Relaxed point defects in CaAlSnN3 (Cc)

Each is one defect in a periodic cell, named by the atoms that it adds and removes. Nearby atoms may have rearranged, and its site needn't be the most stable one. Unless it was free, the lattice is the bulk crystal's, which may come from another functional.

One N vacancy (Al12Ca12N35Sn12, charge +3), loosely relaxed in r2SCAN:
71
Lattice="10.5197 0 -0.0032 -0.0359 0 -10.6854 5.2419 9.0267 -5.3443" pbc="T T T"
N 7.177 8.26 -14.02
N 13.627 8.056 -13.854
N 10.532 7.806 -13.546
Ca 5.248 7.021 -13.344
Al 12.176 6.946 -13.2
Sn 8.662 7.016 -13.245
N 7.221 3.743 -11.366
N 12.422 6.763 -11.353
N 8.309 0.889 -11.165
N 3.032 3.944 -11.191
N 8.334 6.961 -11.192
Ca 10.461 1.921 -10.935
N 5.275 7.268 -10.888
N 5.253 1.351 -10.781
N 10.515 4.282 -10.777
Ca 5.223 4.867 -10.708
Ca 10.484 7.977 -10.689
Sn 3.319 1.995 -10.601
Al 6.971 2.079 -10.578
Sn 8.606 4.998 -10.551
Al 12.203 5.085 -10.526
Sn 13.902 7.902 -10.537
Al 6.933 8.054 -10.529
N 7.275 2.321 -8.706
N 12.461 5.319 -8.678
N 7.175 8.302 -8.689
N 2.929 2.156 -8.538
N 8.316 5.148 -8.494
N 13.626 8.089 -8.493
N 5.271 4.639 -8.24
N 10.54 7.768 -8.197
Ca 5.169 1.204 -8.093
Ca 10.483 4.277 -8.046
Ca 5.261 7.048 -8.014
Sn 3.347 4.102 -7.861
Al 12.216 6.99 -7.857
Sn 8.631 7.111 -7.881
Al 2.078 0.769 -7.765
Sn 8.333 0.911 -7.81
Al 6.976 3.999 -7.837
N 1.878 0.768 -5.979
N 7.217 3.741 -6.008
N 12.446 6.752 -6.006
N 8.379 0.906 -5.794
N 3.084 3.942 -5.813
N 8.364 6.943 -5.819
N 5.277 1.328 -5.606
N 10.551 4.253 -5.596
N 5.299 7.291 -5.529
Ca 10.511 7.97 -5.354
Ca 5.255 4.909 -5.321
Sn 13.914 7.944 -5.263
Sn 3.388 1.998 -5.194
Al 6.943 2.094 -5.181
Sn 8.658 4.968 -5.246
Al 12.212 5.072 -5.202
Al 6.974 8.066 -5.207
Ca 10.498 1.938 -5.125
N 7.203 2.255 -3.339
N 12.444 5.293 -3.345
N 3.071 2.092 -3.153
N 8.37 5.082 -3.182
N 5.293 4.677 -2.862
N 10.535 1.74 -2.733
Ca 5.235 1.119 -2.629
Sn 3.369 4.068 -2.561
Ca 10.509 4.138 -2.622
Al 1.722 0.929 -2.512
Sn 8.61 1.018 -2.547
Al 6.989 3.942 -2.53
N 1.959 0.721 -0.657

One N vacancy (Al12Ca12N35Sn12, charge -3), loosely relaxed in r2SCAN:
71
Lattice="10.5197 0 -0.0032 -0.0359 0 -10.6854 5.2419 9.0267 -5.3443" pbc="T T T"
N 7.144 8.367 -14.011
N 13.629 8.07 -13.807
N 10.517 7.67 -13.596
Sn 8.574 7.008 -13.354
Ca 5.28 7.1 -13.317
Al 12.196 6.96 -13.187
N 7.251 3.649 -11.459
N 12.435 6.774 -11.325
N 8.217 6.881 -11.314
N 8.292 0.867 -11.15
N 3.113 3.98 -11.123
N 10.533 4.386 -10.984
N 5.214 1.326 -10.872
N 5.28 7.302 -10.877
Ca 10.393 2.051 -10.721
Ca 5.349 4.899 -10.731
Al 6.917 2.046 -10.552
Ca 10.371 7.737 -10.551
Al 6.976 8.088 -10.554
Sn 3.326 1.995 -10.535
Al 12.198 5.081 -10.533
Sn 13.898 7.959 -10.543
Sn 8.56 4.95 -10.326
N 7.075 2.137 -8.667
N 12.439 5.304 -8.662
N 7.282 8.348 -8.703
N 3.058 2.126 -8.47
N 13.751 8.056 -8.469
N 5.33 4.715 -8.266
N 10.494 1.788 -8.222
Ca 5.144 0.975 -7.972
Ca 10.379 4.219 -7.983
Ca 5.391 7.091 -8.019
N 10.741 7.938 -8.017
Al 1.651 0.998 -7.857
Sn 8.612 1.041 -7.887
Sn 3.395 4.099 -7.888
Sn 8.808 6.966 -7.932
Al 6.948 3.827 -7.834
Al 12.315 6.996 -7.821
N 1.88 0.776 -6.003
N 6.998 3.619 -5.961
N 12.573 6.693 -5.982
N 8.323 0.888 -5.822
N 3.157 3.921 -5.812
N 8.431 7.15 -5.754
Sn 8.599 5.005 -5.564
N 5.215 1.107 -5.491
N 10.603 4.259 -5.465
N 5.345 7.325 -5.542
Ca 10.588 7.97 -5.428
Ca 10.453 1.937 -5.315
Ca 5.255 4.957 -5.277
Sn 3.363 1.938 -5.209
Al 6.882 1.955 -5.179
Al 12.268 5.038 -5.169
Sn 13.959 7.953 -5.19
Al 6.995 8.178 -5.186
N 7.185 2.198 -3.351
N 8.266 5.089 -3.409
N 12.486 5.287 -3.312
N 3.05 2.132 -3.152
N 10.517 1.752 -2.849
Ca 10.408 4.179 -2.758
N 5.296 4.713 -2.831
Ca 5.195 1.145 -2.646
Al 7.014 3.921 -2.595
Al 1.692 0.968 -2.518
Sn 8.631 1.016 -2.53
Sn 3.379 4.07 -2.508
N 1.865 0.854 -0.642

One Ca vacancy (Al12Ca11N36Sn12, charge -1, atomic moments summing to 0.7 μB), loosely relaxed in r2SCAN:
71
Lattice="10.5197 0 -0.0032 -0.0359 0 -10.6854 5.2419 9.0267 -5.3443" pbc="T T T"
N 7.182 8.285 -14.021
N 13.59 8.085 -13.866
N 10.527 7.771 -13.555
Ca 5.218 7.127 -13.329
Al 12.193 6.961 -13.217
Sn 8.637 7.051 -13.246
N 7.158 3.76 -11.351
N 12.477 6.793 -11.363
N 3.046 3.97 -11.19
N 8.306 6.941 -11.192
N 5.277 7.315 -10.859
N 5.187 1.36 -10.826
N 10.524 4.477 -10.831
Ca 5.207 4.924 -10.678
Ca 10.484 7.914 -10.688
Sn 8.602 4.978 -10.565
Sn 3.259 2.02 -10.546
Al 6.918 2.086 -10.527
Al 12.217 5.133 -10.536
Sn 13.891 8.009 -10.546
Al 6.964 8.081 -10.524
N 7.18 2.278 -8.67
N 12.48 5.3 -8.679
N 7.224 8.265 -8.67
N 3.024 2.116 -8.486
N 8.325 5.091 -8.495
N 13.606 8.113 -8.49
Ca 10.51 3.987 -8.241
N 5.274 4.71 -8.189
N 10.553 7.755 -8.181
Ca 5.201 1.121 -8.024
Ca 5.241 7.107 -8.029
Sn 8.603 1.026 -7.916
N 10.533 1.642 -7.932
Sn 3.358 4.072 -7.853
Sn 8.66 7.043 -7.87
Al 1.717 0.917 -7.832
Al 6.964 3.952 -7.843
Al 12.232 6.962 -7.842
N 1.987 0.726 -5.982
N 7.212 3.754 -5.988
N 12.48 6.737 -5.991
N 8.32 0.922 -5.844
N 3.1 3.933 -5.788
N 8.36 6.941 -5.802
N 10.561 4.302 -5.67
N 5.289 7.287 -5.556
N 5.298 1.297 -5.53
Ca 10.5 1.93 -5.421
Ca 10.543 7.984 -5.355
Ca 5.261 4.93 -5.342
Sn 3.398 1.962 -5.195
Al 6.979 2.069 -5.179
Sn 8.693 4.951 -5.222
Al 12.201 5.063 -5.197
Sn 13.917 8.001 -5.244
Al 6.946 8.07 -5.184
N 7.233 2.278 -3.326
N 12.406 5.256 -3.322
N 3.107 2.09 -3.133
N 8.406 5.073 -3.149
N 10.565 1.643 -2.999
N 5.299 4.741 -2.866
Ca 5.282 1.104 -2.622
Sn 3.382 4.075 -2.564
Al 1.709 0.928 -2.548
Sn 8.676 1.056 -2.494
Al 6.989 3.957 -2.525
Ca 10.53 3.969 -2.463
N 2.034 0.661 -0.725
N 8.154 0.843 -0.533

One Al vacancy (Al11Ca12N36Sn12, charge -3), loosely relaxed in r2SCAN:
71
Lattice="10.5197 0 -0.0032 -0.0359 0 -10.6854 5.2419 9.0267 -5.3443" pbc="T T T"
N 7.121 8.255 -14.012
N 13.571 8.232 -13.895
N 10.481 7.598 -13.602
Ca 5.128 7.125 -13.31
Sn 8.563 7.021 -13.224
Al 12.254 6.998 -13.234
Ca 10.569 4.247 -13.128
N 12.51 6.992 -11.453
N 6.864 3.749 -11.339
N 8.384 1.052 -11.187
N 3.2 3.748 -11.229
N 8.253 6.911 -11.175
N 5.347 1.063 -10.812
N 10.201 4.161 -10.839
N 5.248 7.373 -10.839
Ca 10.582 1.949 -10.698
Sn 3.464 1.873 -10.582
Sn 8.387 4.902 -10.577
Ca 4.984 5.002 -10.6
Ca 10.548 7.638 -10.63
Sn 13.863 8.09 -10.557
Al 6.908 2.056 -10.528
Al 6.937 8.097 -10.53
N 7.182 2.293 -8.664
N 7.169 8.289 -8.671
N 3.169 2 -8.497
N 8.232 5.117 -8.494
N 12.525 5.327 -8.512
N 13.566 8.221 -8.474
Ca 10.561 4.25 -8.374
N 10.606 1.767 -8.216
N 5.249 4.733 -8.148
N 10.512 7.65 -8.128
Ca 5.307 0.941 -8.02
Ca 5.17 7.121 -8.045
Al 1.734 0.931 -7.87
Sn 8.688 1.145 -7.868
Sn 3.336 4.011 -7.906
Sn 8.574 7.038 -7.861
Al 6.913 3.96 -7.834
Al 12.262 6.958 -7.81
N 1.978 0.726 -6.015
N 7.138 3.752 -5.975
N 12.518 6.81 -5.948
N 8.483 1.089 -5.787
N 3.1 3.855 -5.805
N 8.269 6.875 -5.803
N 10.554 4.421 -5.604
N 5.259 7.38 -5.594
N 5.361 1.143 -5.539
Ca 10.635 2.078 -5.385
Ca 5.187 4.998 -5.403
Ca 10.47 7.762 -5.349
Sn 3.472 1.896 -5.235
Al 6.974 2.062 -5.183
Sn 8.63 4.917 -5.191
Al 12.272 5.084 -5.215
Al 6.946 8.068 -5.193
Sn 13.903 8.105 -5.247
N 12.548 5.3 -3.358
N 7.166 2.291 -3.321
N 3.18 2.018 -3.187
N 8.346 5.037 -3.116
N 5.269 4.796 -3.001
N 10.626 1.812 -2.872
Ca 5.306 0.978 -2.64
Sn 8.701 1.163 -2.563
Al 1.76 0.951 -2.526
Sn 3.416 4.012 -2.54
Al 6.873 3.974 -2.525
N 2.022 0.678 -0.683

One Al vacancy (Al11Ca12N36Sn12, charge -2, atomic moments summing to 0.7 μB), loosely relaxed in r2SCAN:
71
Lattice="10.5197 0 -0.0032 -0.0359 0 -10.6854 5.2419 9.0267 -5.3443" pbc="T T T"
N 7.139 8.252 -14.019
N 13.549 8.196 -13.899
N 10.491 7.604 -13.578
Ca 5.145 7.134 -13.327
Sn 8.573 7.014 -13.228
Al 12.245 6.978 -13.198
Ca 10.556 4.225 -13.09
N 12.505 6.949 -11.4
N 6.924 3.74 -11.348
N 8.372 1.013 -11.191
N 3.225 3.782 -11.163
N 8.263 6.905 -11.179
N 5.261 7.384 -10.854
N 5.347 1.073 -10.815
N 10.256 4.154 -10.771
Ca 10.567 1.925 -10.687
Ca 10.524 7.711 -10.66
Sn 3.463 1.872 -10.592
Sn 8.435 4.904 -10.572
Ca 5.075 5.014 -10.642
Sn 13.877 8.093 -10.577
Al 6.92 2.051 -10.533
Al 6.951 8.101 -10.537
N 7.18 2.298 -8.67
N 7.186 8.311 -8.682
N 3.152 1.988 -8.511
N 8.218 5.135 -8.494
N 13.591 8.209 -8.491
N 12.483 5.309 -8.416
Ca 10.454 4.16 -8.296
N 10.588 1.727 -8.213
N 5.243 4.756 -8.175
N 10.51 7.692 -8.157
Ca 5.302 0.943 -8.031
Ca 5.21 7.147 -8.046
Al 1.725 0.916 -7.865
Sn 8.665 1.118 -7.882
Sn 3.394 3.95 -7.919
Sn 8.581 7.057 -7.87
Al 6.907 3.964 -7.84
Al 12.239 7.05 -7.841
N 1.977 0.734 -6.014
N 7.128 3.767 -5.981
N 12.523 6.764 -6.003
N 8.456 1.078 -5.807
N 3.072 3.872 -5.849
N 8.296 6.891 -5.81
N 5.34 1.182 -5.552
N 10.549 4.402 -5.645
N 5.269 7.369 -5.584
Ca 10.609 2.048 -5.379
Ca 5.179 4.993 -5.38
Ca 10.485 7.774 -5.334
Sn 13.904 8.071 -5.252
Sn 3.454 1.913 -5.234
Al 6.965 2.072 -5.192
Sn 8.63 4.925 -5.203
Al 12.249 5.067 -5.204
Al 6.96 8.07 -5.198
N 7.169 2.287 -3.33
N 12.528 5.291 -3.349
N 3.157 2.066 -3.184
N 8.361 5.034 -3.13
N 5.271 4.791 -2.971
N 10.613 1.81 -2.872
Ca 5.283 1.022 -2.646
Sn 8.694 1.16 -2.564
Al 1.753 0.967 -2.532
Sn 3.407 4.04 -2.492
Al 6.893 3.969 -2.53
N 2.02 0.685 -0.69

One Sn vacancy (Al12Ca12N36Sn11, charge -4), relaxed in r2SCAN:
71
Lattice="10.5197 0 -0.0032 -0.0359 0 -10.6854 5.2419 9.0267 -5.3443" pbc="T T T"
N 7.184 8.352 -13.996
N 13.553 8.087 -13.847
N 10.486 7.581 -13.512
Ca 5.23 7.163 -13.329
Al 12.199 6.91 -13.193
Sn 8.519 6.959 -13.157
Ca 10.363 4.216 -13.118
N 7.022 3.506 -11.527
N 12.507 6.726 -11.357
N 8.259 0.864 -11.167
N 8.224 7.046 -11.159
N 3.443 4.019 -11.11
N 10.874 4.122 -10.851
N 5.253 7.426 -10.873
N 5.209 1.083 -10.709
Ca 10.415 1.947 -10.727
Ca 10.39 7.683 -10.682
Al 12.412 5.012 -10.555
Ca 5.705 5.053 -10.64
Al 6.944 8.193 -10.554
Sn 3.389 2.016 -10.537
Al 6.873 2.026 -10.545
Sn 13.86 7.998 -10.547
N 7.101 2.24 -8.66
N 12.565 5.333 -8.688
N 7.188 8.373 -8.673
N 3.066 2.128 -8.471
N 13.601 8.134 -8.475
Ca 10.438 4.178 -8.449
N 10.484 1.709 -8.245
N 5.314 4.789 -8.159
N 10.548 7.703 -8.178
Ca 5.165 0.941 -8.053
N 8.378 5.064 -7.973
Ca 5.249 7.167 -8.024
Sn 8.585 1.051 -7.912
Sn 3.415 4.085 -7.868
Sn 8.598 7.056 -7.921
Al 1.66 1.002 -7.842
Al 6.95 3.924 -7.802
Al 12.24 6.955 -7.847
N 1.834 0.895 -5.967
N 12.505 6.707 -5.997
N 8.308 0.912 -5.857
N 7.075 3.649 -5.947
N 3.154 3.943 -5.792
N 8.328 7.045 -5.817
N 5.226 1.13 -5.582
N 10.558 4.355 -5.605
N 5.308 7.403 -5.556
Sn 8.604 4.977 -5.467
Ca 10.411 2.048 -5.352
Ca 5.279 5.013 -5.368
Ca 10.484 7.775 -5.285
Sn 3.398 1.961 -5.197
Al 6.874 1.97 -5.222
Al 12.231 5.026 -5.178
Sn 13.898 7.967 -5.219
Al 6.993 8.171 -5.167
N 7.131 2.183 -3.406
N 8.292 5.07 -3.322
N 12.471 5.229 -3.308
N 3.147 2.115 -3.113
N 5.32 4.826 -3.001
N 10.52 1.768 -2.847
Al 6.954 3.909 -2.592
Al 1.709 1.018 -2.498
Ca 5.261 1.04 -2.538
Sn 8.601 1.096 -2.529
Sn 3.48 4.102 -2.512
N 1.947 0.831 -0.645

One Sn vacancy (Al12Ca12N36Sn11, charge -3, atomic moments summing to 0.7 μB), loosely relaxed in r2SCAN:
71
Lattice="10.5197 0 -0.0032 -0.0359 0 -10.6854 5.2419 9.0267 -5.3443" pbc="T T T"
N 7.191 8.349 -14.004
N 13.541 8.117 -13.839
N 10.479 7.589 -13.515
Ca 5.225 7.197 -13.322
Al 12.198 6.925 -13.192
Sn 8.516 6.955 -13.178
N 7.018 3.53 -11.509
N 12.487 6.731 -11.355
N 8.303 0.901 -11.153
N 8.147 6.955 -11.186
N 3.436 4.032 -11.103
N 10.831 4.139 -10.882
N 5.227 7.46 -10.86
N 5.246 1.156 -10.841
Ca 10.473 1.94 -10.727
Ca 10.339 7.592 -10.678
Sn 3.405 2.028 -10.555
Al 12.381 5.011 -10.562
Ca 5.631 5.139 -10.62
Al 6.943 8.178 -10.561
Al 6.899 1.977 -10.508
Sn 13.827 8.013 -10.543
N 7.097 2.247 -8.654
N 12.551 5.32 -8.692
N 7.208 8.363 -8.681
N 3.105 2.115 -8.483
N 13.569 8.139 -8.473
Ca 10.442 4.171 -8.436
N 10.501 1.711 -8.226
N 5.316 4.818 -8.174
N 10.527 7.641 -8.186
Ca 5.176 0.931 -7.971
N 8.381 5.037 -7.96
Ca 5.233 7.202 -8.017
Al 1.685 0.999 -7.851
Sn 8.597 1.07 -7.891
Sn 3.423 4.088 -7.887
Sn 8.579 7.029 -7.9
Al 6.931 3.932 -7.785
Al 12.23 6.94 -7.847
N 1.87 0.871 -5.982
N 12.5 6.727 -5.993
N 7.041 3.658 -5.92
N 8.303 0.938 -5.837
N 3.162 3.946 -5.81
N 8.328 7.023 -5.8
N 10.57 4.338 -5.571
N 5.228 1.101 -5.509
Sn 8.616 4.956 -5.473
N 5.301 7.414 -5.542
Ca 10.442 2.017 -5.364
Ca 5.259 5.037 -5.344
Ca 10.482 7.809 -5.306
Sn 3.396 1.97 -5.201
Al 6.868 1.979 -5.185
Al 12.243 5.038 -5.186
Sn 13.894 7.987 -5.208
Al 6.999 8.165 -5.167
N 7.119 2.195 -3.35
N 8.332 5.054 -3.315
N 12.511 5.259 -3.324
N 3.13 2.132 -3.126
N 10.527 1.734 -2.858
N 5.336 4.822 -2.938
Ca 5.214 0.961 -2.674
Al 6.979 3.945 -2.654
Al 1.721 1.009 -2.506
Sn 8.612 1.082 -2.527
Sn 3.473 4.102 -2.5
Ca 10.465 4.195 -2.499
N 1.985 0.817 -0.655

One interstitial N atom (Al12Ca12N37Sn12, charge +1, atomic moments summing to 1.4 μB), loosely relaxed in r2SCAN:
73
Lattice="10.5197 0 -0.0032 -0.0359 0 -10.6854 5.2419 9.0267 -5.3443" pbc="T T T"
N 7.23 8.294 -14.041
N 13.578 8.091 -13.87
N 10.543 7.778 -13.574
Ca 5.242 7.17 -13.434
Al 12.198 6.973 -13.218
Sn 8.66 7.083 -13.233
N 7.198 3.772 -11.354
N 12.431 6.758 -11.362
N 8.314 0.921 -11.177
N 3.044 3.961 -11.197
N 8.373 6.963 -11.176
N 10.521 4.246 -10.964
Ca 5.226 5.006 -10.971
N 5.3 7.377 -10.946
N 5.28 1.358 -10.841
Ca 10.495 1.875 -10.716
Ca 10.514 8.012 -10.685
Sn 3.367 2.007 -10.586
Sn 8.659 4.988 -10.614
Al 12.151 5.077 -10.588
Sn 13.893 7.952 -10.579
Al 6.989 8.104 -10.558
Al 6.973 2.105 -10.535
N 7.252 2.297 -8.673
N 4.747 4.918 -8.653
N 12.235 5.316 -8.714
N 7.234 8.308 -8.703
N 3.064 2.096 -8.516
N 8.438 5.136 -8.543
N 13.585 8.093 -8.52
N 10.548 1.663 -8.223
N 10.538 7.851 -8.198
Ca 5.253 1.119 -8.036
Ca 10.418 4.03 -8.021
Ca 5.251 7.29 -7.998
Al 1.712 0.917 -7.87
Sn 8.647 0.996 -7.891
Sn 3 4.024 -7.883
Al 12.171 7.004 -7.879
Sn 8.67 7.099 -7.905
Al 7.298 3.898 -7.777
N 5.68 4.868 -7.777
N 1.988 0.761 -6.021
N 7.385 3.718 -5.96
N 12.452 6.766 -6.033
N 8.348 0.884 -5.837
N 3.159 3.993 -5.846
N 8.378 6.937 -5.844
N 5.322 1.371 -5.571
N 10.618 4.261 -5.551
N 5.306 7.338 -5.521
Ca 10.517 8.004 -5.363
Ca 10.508 1.867 -5.346
Ca 5.364 4.935 -5.302
Sn 3.413 1.992 -5.242
Al 7.024 2.058 -5.182
Sn 8.754 5.006 -5.184
Al 12.251 5.105 -5.197
Sn 13.894 7.978 -5.243
Al 7.014 8.094 -5.205
N 12.472 5.303 -3.353
N 7.229 2.281 -3.331
N 3.089 2.129 -3.193
N 8.406 5.108 -3.142
N 10.558 1.648 -2.872
N 5.318 4.741 -2.834
Ca 10.549 4.039 -2.698
Sn 8.636 1.033 -2.552
Ca 5.25 1.168 -2.648
Sn 3.38 4.083 -2.577
Al 1.75 0.952 -2.541
Al 7.025 3.958 -2.53
N 2.009 0.739 -0.689

One interstitial N atom (Al12Ca12N37Sn12, charge +3), loosely relaxed in r2SCAN:
73
Lattice="10.5197 0 -0.0032 -0.0359 0 -10.6854 5.2419 9.0267 -5.3443" pbc="T T T"
N 7.228 8.34 -14.053
N 13.604 8.06 -13.855
N 10.531 7.675 -13.556
N 5.263 4.812 -13.482
Ca 5.256 7.196 -13.365
Sn 8.617 7.079 -13.269
Al 12.219 6.932 -13.223
N 12.444 6.738 -11.368
N 7.105 3.732 -11.334
N 8.348 0.928 -11.179
N 3.025 3.923 -11.202
N 8.281 6.947 -11.202
N 5.286 1.247 -10.881
Ca 5.155 5.043 -10.905
N 5.247 7.418 -10.88
Sn 8.56 4.982 -10.751
Ca 10.505 1.892 -10.693
N 10.462 4.334 -10.71
Ca 10.467 7.902 -10.721
Sn 3.401 1.968 -10.594
Al 6.954 2.023 -10.55
Sn 13.835 8.007 -10.58
Al 6.953 8.141 -10.565
Al 12.217 5.091 -10.542
N 7.276 2.13 -8.697
N 12.494 5.305 -8.696
N 7.236 8.41 -8.73
N 6.268 5.533 -8.554
N 3.161 2.126 -8.516
N 7.595 5.251 -8.525
N 13.474 8.191 -8.537
N 10.485 7.595 -8.257
N 10.591 1.74 -8.218
N 5.485 4.502 -8.221
Ca 10.509 4.111 -8.063
Ca 5.251 0.98 -8.043
Ca 5.177 7.57 -8.016
Al 1.759 0.98 -7.876
Sn 8.73 0.959 -7.884
Sn 3.297 4.051 -7.871
Al 12.214 6.971 -7.863
Sn 8.565 7.205 -7.846
Al 7.066 3.575 -7.707
N 1.998 0.773 -6.037
N 12.469 6.765 -6.026
N 7.248 3.726 -5.933
N 8.367 0.939 -5.839
N 3.203 3.986 -5.835
N 8.327 6.902 -5.824
N 5.32 1.263 -5.581
N 10.584 4.299 -5.604
N 5.298 7.36 -5.572
Ca 10.532 1.901 -5.365
Ca 10.514 7.898 -5.321
Sn 3.443 1.972 -5.246
Al 6.973 2.018 -5.166
Ca 5.317 5.016 -5.234
Sn 8.702 4.96 -5.179
Al 12.26 5.091 -5.218
Sn 13.895 7.985 -5.23
Al 6.982 8.109 -5.203
N 12.465 5.267 -3.368
N 7.15 2.291 -3.325
N 3.147 2.133 -3.192
N 8.376 5.077 -3.119
N 10.549 1.69 -2.851
Ca 5.257 1.026 -2.677
Ca 10.559 4.077 -2.682
Sn 3.396 4.082 -2.581
Al 1.766 1.034 -2.538
Sn 8.603 1.113 -2.546
Al 6.946 3.955 -2.527
N 2.009 0.739 -0.698

One interstitial N atom (Al12Ca12N37Sn12, charge -1), loosely relaxed in r2SCAN:
73
Lattice="10.5197 0 -0.0032 -0.0359 0 -10.6854 5.2419 9.0267 -5.3443" pbc="T T T"
N 7.125 8.28 -13.993
N 13.61 8.078 -13.817
N 10.518 7.682 -13.698
Ca 5.219 6.989 -13.378
Al 12.181 6.971 -13.206
Sn 8.627 7.093 -13.24
N 7.202 3.701 -11.355
N 12.405 6.783 -11.341
N 8.327 0.89 -11.172
N 3.038 3.9 -11.183
N 8.33 6.949 -11.178
N 10.53 4.321 -10.871
N 5.276 7.196 -10.945
N 5.24 1.327 -10.842
Ca 10.459 1.965 -10.669
Sn 3.32 1.932 -10.552
Ca 5.219 4.827 -10.644
Sn 8.614 4.977 -10.581
Sn 13.92 7.942 -10.581
Al 6.908 8.045 -10.563
Al 6.95 2.027 -10.519
Al 12.219 5.092 -10.543
Ca 10.473 7.93 -10.438
N 7.162 2.164 -8.662
N 12.603 5.311 -8.723
N 7.1 8.272 -8.691
N 8.177 4.972 -8.557
N 3.048 2.036 -8.492
N 13.804 8.071 -8.511
N 10.312 6.854 -8.285
N 10.528 1.797 -8.195
N 5.256 4.61 -8.154
Ca 5.21 0.998 -8.051
N 10.942 8.206 -8.112
Ca 10.502 4.358 -8.022
Ca 5.213 6.984 -7.972
Al 1.648 0.939 -7.851
Sn 8.659 1.027 -7.88
Al 6.916 3.822 -7.851
Sn 3.347 3.985 -7.866
Sn 8.357 6.898 -7.876
Al 12.353 6.993 -7.878
N 1.888 0.713 -5.995
N 7.22 3.703 -5.997
N 12.524 6.705 -6.025
N 8.378 0.889 -5.819
N 3.037 3.876 -5.808
N 8.253 6.912 -5.812
N 5.278 1.312 -5.567
Ca 10.502 7.921 -5.613
N 10.531 4.338 -5.489
N 5.27 7.241 -5.498
Ca 10.493 1.979 -5.359
Ca 5.226 4.835 -5.354
Sn 3.356 1.909 -5.219
Al 6.986 2.022 -5.195
Sn 8.615 4.96 -5.189
Al 12.226 5.074 -5.173
Sn 13.899 7.956 -5.196
Al 6.917 8.069 -5.157
N 7.296 2.274 -3.36
N 12.483 5.286 -3.322
N 3.044 2.06 -3.164
N 8.326 5.12 -3.136
N 5.288 4.595 -2.885
N 10.557 1.771 -2.848
Ca 10.499 4.132 -2.667
Sn 8.685 1.011 -2.556
Ca 5.274 1.331 -2.63
Sn 3.355 4.019 -2.55
Al 1.673 0.93 -2.513
Al 7.007 3.924 -2.518
N 1.909 0.711 -0.651

One interstitial N atom (Al12Ca12N37Sn12, charge -3), loosely relaxed in r2SCAN:
73
Lattice="10.5197 0 -0.0032 -0.0359 0 -10.6854 5.2419 9.0267 -5.3443" pbc="T T T"
N 7.153 8.302 -14.067
N 13.571 8.133 -13.851
N 10.535 7.82 -13.671
Ca 5.225 7.147 -13.351
Sn 8.637 7.052 -13.421
Al 12.171 7.022 -13.227
N 7.252 3.692 -11.49
N 12.367 6.793 -11.361
N 8.361 7 -11.393
N 8.236 0.87 -11.178
N 3.078 4.01 -11.135
N 5.215 1.361 -10.891
N 10.48 4.345 -10.89
N 5.225 7.386 -10.907
Ca 10.376 1.962 -10.722
Ca 10.402 7.941 -10.686
Sn 3.312 2.03 -10.552
Al 6.926 2.101 -10.581
Ca 5.387 4.969 -10.565
Sn 8.555 5.049 -10.623
Sn 13.828 7.982 -10.58
Al 12.163 5.109 -10.535
Al 6.995 8.009 -10.525
N 7.204 5.707 -9.233
N 7.195 2.378 -8.737
N 12.449 5.303 -8.697
N 7.318 8.431 -8.707
N 3.009 2.112 -8.488
N 13.606 8.072 -8.504
N 10.506 1.601 -8.27
N 10.515 7.747 -8.22
N 5.207 4.685 -8.058
Ca 5.38 7.07 -8.128
Ca 5.229 1.198 -8.016
Al 1.673 0.904 -7.869
Sn 8.573 1.098 -7.92
Sn 3.343 4.079 -7.858
Al 7.096 4.146 -7.893
Sn 8.599 6.868 -7.948
Al 12.183 6.957 -7.882
Ca 10.784 3.889 -7.823
N 8.886 4.817 -7.557
N 1.893 0.726 -6.015
N 12.415 6.708 -6.01
N 8.25 0.921 -5.861
N 7.037 3.715 -5.945
N 3.047 3.925 -5.8
N 8.334 7.015 -5.816
N 5.264 7.367 -5.601
N 5.19 1.259 -5.516
Sn 8.683 4.9 -5.455
Ca 5.219 4.968 -5.41
Ca 10.466 7.991 -5.44
N 10.63 4.105 -5.26
Ca 10.446 1.776 -5.241
Sn 3.295 1.962 -5.198
Al 6.868 2.06 -5.196
Sn 13.867 7.947 -5.235
Al 6.952 8.128 -5.231
Al 12.218 5.043 -5.119
N 7.128 2.21 -3.345
N 8.359 5.084 -3.302
N 12.496 5.345 -3.293
N 3.029 2.191 -3.132
N 5.309 4.773 -2.905
N 10.488 1.69 -2.795
Ca 10.483 4.094 -2.771
Ca 5.135 1.074 -2.702
Al 6.992 3.957 -2.623
Al 1.701 0.985 -2.497
Sn 8.574 1.016 -2.54
Sn 3.416 4.134 -2.509
N 1.897 0.826 -0.64
